Relaxed crystal structures

VOBrCl (C2), relaxed in r2SCAN+rVV10:
{"group": "C2", "cell": {"a": 12.767, "b": 3.728, "c": 6.973, "beta": 106.2}, "sites": [["V", "4c", 0.0006, 0, 0.2398], ["O", "4c", 0.0011, 0.4353, 0.2414], ["Br", "4c", 0.1416, 0.924, 0.5738], ["Cl", "4c", 0.1364, 0.9252, 0.0682]]}

Mn(OH)Br (P63mc), relaxed in r2SCAN+rVV10:
{"group": "P6_3mc", "cell": {"a": 3.574, "c": 10.44}, "sites": [["Mn", "2b", "1/3", "2/3", 0], ["Br", "2b", "1/3", "2/3", 0.3254], ["O", "2a", 0, 0, 0.0668], ["H", "2a", 0, 0, 0.1599]]}

KMnOBr2 (P4/mbm), relaxed in r2SCAN+rVV10:
{"group": "P4/mbm", "cell": {"a": 7.691, "c": 3.625}, "sites": [["K", "2b", 0, 0, 0.5], ["Mn", "2d", 0, 0.5, 0], ["O", "2c", 0, 0.5, 0.5], ["Br", "4g", 0.234, 0.734, 0]]}

CrOBr2 (Immm), relaxed in r2SCAN+rVV10:
{"group": "Immm", "cell": {"a": 3.567, "b": 3.571, "c": 12.647}, "sites": [["Cr", "2a", 0, 0, 0], ["O", "2b", 0, 0.5, 0.5], ["Br", "4j", 0.5, 0, 0.3604]]}

CrOBr2 (C2/m), relaxed in r2SCAN+rVV10:
{"group": "C2/m", "cell": {"a": 5.048, "b": 12.648, "c": 5.049, "beta": 90.04}, "sites": [["Cr", "2a", 0, 0, 0], ["Cr", "2d", 0, 0.5, 0.5], ["O", "4i", 0.2411, 0, 0.241], ["Br", "8j", 0.2485, 0.3605, 0.2514]]}

KVOBr2 (P4/mmm), relaxed in r2SCAN+rVV10:
{"group": "P4/mmm", "cell": {"a": 5.393, "c": 3.685}, "sites": [["K", "1a", 0, 0, 0], ["V", "1d", 0.5, 0.5, 0.5], ["O", "1c", 0.5, 0.5, 0], ["Br", "2e", 0, 0.5, 0.5]]}
